Relaxed structures: Pnma Co2Si(001) on I41/amd Sn(110)

5 cells of Co2Si(001) on 7 of Sn(110), with [120] along [1-1-5]; the film is strained by +4.4% and +0.4% in the plane and −1.6% along its normal. The learned potential PET-MAD placed the film on the substrate, for up to three pairs of terminations. DFT then relaxed up to 6 Å on each side of the interface, with the rest of the substrate held and the rest of the film rigid, and the same atoms of each slab alone.

The interface (80 Co, 40 Si and 42 Sn atoms), relaxed in r2SCAN+rVV10:
162
Lattice="-7.9632 4.127 0 -6.3705 -8.254 0 0 0 38.4" pbc="T T F"
Sn -12.736 -4.122 6.905
Sn -9.551 -4.122 6.905
Sn -6.366 -4.122 6.905
Sn -3.181 -4.122 6.905
Sn -7.958 0.005 6.905
Sn -4.773 0.005 6.905
Sn -1.588 0.005 6.905
Sn -8.748 -6.186 8.892
Sn -5.563 -6.186 8.892
Sn -10.341 -2.059 8.892
Sn -7.156 -2.059 8.892
Sn -3.97 -2.059 8.892
Sn -8.748 2.068 8.892
Sn -5.563 2.068 8.892
Sn -14.324 -4.122 11.026
Sn -11.138 -4.122 11.026
Sn -7.953 -4.122 11.026
Sn -4.768 -4.122 11.026
Sn -9.546 0.005 11.026
Sn -6.36 0.005 11.026
Sn -3.175 0.005 11.026
Sn -10.049 -6.061 12.984
Sn -11.585 -1.955 13.004
Sn -2.066 -1.95 13.035
Sn -6.846 -6.098 13.084
Sn -8.476 -1.95 13.093
Sn -5.23 -1.916 13.07
Sn -6.934 1.826 13.371
Sn -12.792 -3.927 14.794
Sn -6.556 -3.872 14.938
Sn -3.33 -3.882 14.938
Sn -4.729 0.257 15.012
Sn -1.688 0.21 15.053
Sn -9.665 -4 15.184
Sn -8.316 -0.074 15.368
Sn -9.24 -6.186 17.401
Sn -6.257 0.141 17.547
Sn -8.996 2.75 17.453
Sn -3.797 -2.833 17.638
Sn -9.909 -2.116 17.578
Sn -6.757 -4.698 17.733
Sn -12.891 -3.945 17.7
Co -7.092 -7.103 18.879
Co -8.921 -3.923 18.973
Co -6.957 2.038 18.958
Co -5.073 -1.36 19.102
Co -11.048 -0.571 19.107
Si -7.178 -2.516 19.329
Si -5.135 -5.982 19.423
Si -11.261 -5.305 19.352
Si -3.12 -0.238 19.351
Si -9.135 0.614 19.37
Co -5.239 -3.727 19.936
Co -11.18 -3.037 19.858
Co -9.298 -6.271 19.988
Co -1.12 -1.208 20.032
Co -7.166 -0.332 20.037
Co -3.144 -2.481 20.427
Co -9.154 -1.672 20.387
Co -5.046 0.835 20.422
Co -7.21 -5.007 20.455
Co -13.302 -4.12 20.45
Si -7.288 -7.213 21.195
Si -9.166 -3.911 21.227
Si -6.992 1.901 21.238
Si -5.062 -1.405 21.33
Si -11.074 -0.586 21.328
Co -11.146 -5.059 21.54
Co -7.021 -2.623 21.537
Co -5.072 -5.895 21.582
Co -2.895 -0.125 21.56
Co -8.955 0.694 21.571
Co -8.761 -5.871 22.397
Co -4.637 -3.384 22.402
Co -10.66 -2.58 22.38
Co -6.564 -0.06 22.414
Co -8.463 3.232 22.411
Si -8.515 -1.282 22.644
Si -6.589 -4.574 22.664
Si -12.634 -3.737 22.666
Si -2.467 -2.083 22.662
Si -4.371 1.23 22.653
Co -6.613 -6.8 23.446
Co -8.52 -3.498 23.449
Co -6.296 2.295 23.445
Co -4.385 -0.996 23.474
Co -10.426 -0.185 23.479
Co -4.528 -5.547 23.91
Co -10.584 -4.721 23.9
Co -6.449 -2.245 23.896
Co -2.305 0.236 23.905
Co -8.357 1.063 23.907
Si -8.657 -5.799 24.693
Si -4.516 -3.323 24.693
Si -10.568 -2.498 24.693
Si -6.427 -0.021 24.693
Si -8.338 3.28 24.693
Co -6.7 -4.613 24.925
Co -12.752 -3.788 24.925
Co -2.559 -2.137 24.925
Co -8.611 -1.312 24.925
Co -4.47 1.164 24.925
Co -7.17 -7.143 25.848
Co -9.081 -3.841 25.848
Co -4.94 -1.365 25.848
Co -10.992 -0.539 25.848
Co -6.852 1.937 25.848
Si -5.212 -5.958 26.076
Si -11.264 -5.132 26.076
Si -7.123 -2.656 26.076
Si -2.983 -0.18 26.076
Si -9.035 0.646 26.076
Co -9.349 -6.219 26.852
Co -5.208 -3.743 26.852
Co -11.26 -2.917 26.852
Co -1.067 -1.267 26.852
Co -7.119 -0.441 26.852
Co -7.281 -4.981 27.288
Co -13.333 -4.155 27.288
Co -3.14 -2.505 27.288
Co -9.192 -1.679 27.288
Co -5.051 0.797 27.288
Si -7.249 -7.174 28.129
Si -9.16 -3.873 28.129
Si -5.019 -1.396 28.129
Si -11.071 -0.571 28.129
Si -6.93 1.905 28.129
Co -5.078 -5.884 28.361
Co -11.13 -5.058 28.361
Co -6.989 -2.582 28.361
Co -2.848 -0.106 28.361
Co -8.9 0.719 28.361
Co -8.761 -5.85 29.198
Co -4.62 -3.373 29.198
Co -10.672 -2.548 29.198
Co -6.531 -0.072 29.198
Co -8.442 3.23 29.198
Si -6.62 -4.577 29.404
Si -12.672 -3.751 29.404
Si -2.479 -2.101 29.404
Si -8.531 -1.275 29.404
Si -4.391 1.201 29.404
Co -6.595 -6.778 30.351
Co -8.506 -3.476 30.351
Co -4.365 -1 30.351
Co -10.418 -0.174 30.351
Co -6.277 2.302 30.351
Co -4.482 -5.512 30.716
Co -10.534 -4.686 30.716
Co -6.393 -2.21 30.716
Co -2.252 0.266 30.716
Co -8.304 1.092 30.716
Si -8.467 -5.671 31.443
Si -4.326 -3.195 31.443
Si -10.378 -2.369 31.443
Si -6.237 0.107 31.443
Si -8.148 3.408 31.443
Co -6.451 -4.468 31.537
Co -12.503 -3.643 31.537
Co -2.311 -1.992 31.537
Co -8.363 -1.166 31.537
Co -4.222 1.31 31.537

The strained slab of Pnma Co2Si(001) alone (80 Co and 40 Si atoms), relaxed in r2SCAN+rVV10:
120
Lattice="-7.9632 4.127 0 -6.3705 -8.254 0 0 0 25.6" pbc="T T F"
Co -7.33 -7.228 6.588
Co -9.241 -3.926 6.588
Co -5.1 -1.45 6.587
Co -11.152 -0.625 6.587
Co -7.011 1.851 6.587
Si -5.307 -6.012 6.711
Si -11.359 -5.187 6.711
Si -7.218 -2.711 6.711
Si -3.078 -0.235 6.711
Si -9.13 0.591 6.711
Co -9.345 -6.21 7.462
Co -5.204 -3.734 7.462
Co -11.256 -2.908 7.462
Co -1.063 -1.257 7.462
Co -7.115 -0.432 7.462
Co -7.227 -4.943 7.784
Co -13.279 -4.117 7.784
Co -3.087 -2.466 7.784
Co -9.139 -1.641 7.784
Co -4.998 0.835 7.784
Si -7.245 -7.17 8.737
Si -9.157 -3.868 8.737
Si -5.016 -1.392 8.736
Si -11.068 -0.567 8.736
Si -6.927 1.909 8.737
Co -5.097 -5.899 8.976
Co -11.149 -5.073 8.976
Co -7.009 -2.597 8.976
Co -2.868 -0.121 8.976
Co -8.92 0.705 8.976
Co -8.772 -5.854 9.82
Co -4.632 -3.377 9.82
Co -10.684 -2.552 9.82
Co -6.543 -0.076 9.82
Co -8.454 3.226 9.82
Si -6.606 -4.57 10.042
Si -12.658 -3.744 10.042
Si -2.465 -2.093 10.042
Si -8.517 -1.268 10.042
Si -4.376 1.208 10.042
Co -6.601 -6.78 10.893
Co -8.512 -3.478 10.893
Co -4.371 -1.002 10.893
Co -10.423 -0.176 10.893
Co -6.282 2.3 10.893
Co -4.53 -5.538 11.316
Co -10.582 -4.713 11.316
Co -6.441 -2.237 11.316
Co -2.3 0.24 11.316
Co -8.352 1.065 11.316
Si -8.648 -5.791 12.107
Si -4.507 -3.314 12.107
Si -10.559 -2.489 12.107
Si -6.418 -0.013 12.107
Si -8.329 3.289 12.107
Co -6.691 -4.605 12.339
Co -12.743 -3.779 12.339
Co -2.55 -2.129 12.339
Co -8.602 -1.303 12.339
Co -4.461 1.173 12.339
Co -7.161 -7.134 13.262
Co -9.072 -3.832 13.262
Co -4.931 -1.356 13.262
Co -10.984 -0.531 13.262
Co -6.843 1.945 13.262
Si -5.204 -5.949 13.49
Si -11.256 -5.124 13.49
Si -7.115 -2.647 13.49
Si -2.974 -0.171 13.49
Si -9.026 0.654 13.49
Co -9.34 -6.21 14.267
Co -5.199 -3.734 14.267
Co -11.251 -2.909 14.267
Co -1.058 -1.258 14.267
Co -7.11 -0.433 14.267
Co -7.272 -4.972 14.702
Co -13.324 -4.147 14.702
Co -3.131 -2.496 14.702
Co -9.183 -1.671 14.702
Co -5.042 0.806 14.702
Si -7.24 -7.166 15.544
Si -9.151 -3.864 15.544
Si -5.01 -1.388 15.544
Si -11.062 -0.562 15.544
Si -6.922 1.914 15.544
Co -5.069 -5.875 15.776
Co -11.121 -5.05 15.776
Co -6.98 -2.574 15.776
Co -2.839 -0.097 15.776
Co -8.891 0.728 15.776
Co -8.752 -5.841 16.612
Co -4.611 -3.365 16.612
Co -10.663 -2.539 16.612
Co -6.522 -0.063 16.612
Co -8.433 3.238 16.612
Si -6.611 -4.568 16.819
Si -12.663 -3.743 16.819
Si -2.471 -2.092 16.819
Si -8.523 -1.267 16.819
Si -4.382 1.21 16.819
Co -6.586 -6.769 17.765
Co -8.498 -3.467 17.765
Co -4.357 -0.991 17.765
Co -10.409 -0.166 17.765
Co -6.268 2.31 17.765
Co -4.473 -5.503 18.131
Co -10.525 -4.678 18.131
Co -6.384 -2.201 18.131
Co -2.243 0.275 18.131
Co -8.295 1.1 18.131
Si -8.458 -5.662 18.858
Si -4.317 -3.186 18.858
Si -10.369 -2.361 18.858
Si -6.228 0.115 18.858
Si -8.14 3.417 18.858
Co -6.443 -4.459 18.952
Co -12.495 -3.634 18.952
Co -2.302 -1.983 18.952
Co -8.354 -1.158 18.952
Co -4.213 1.318 18.952
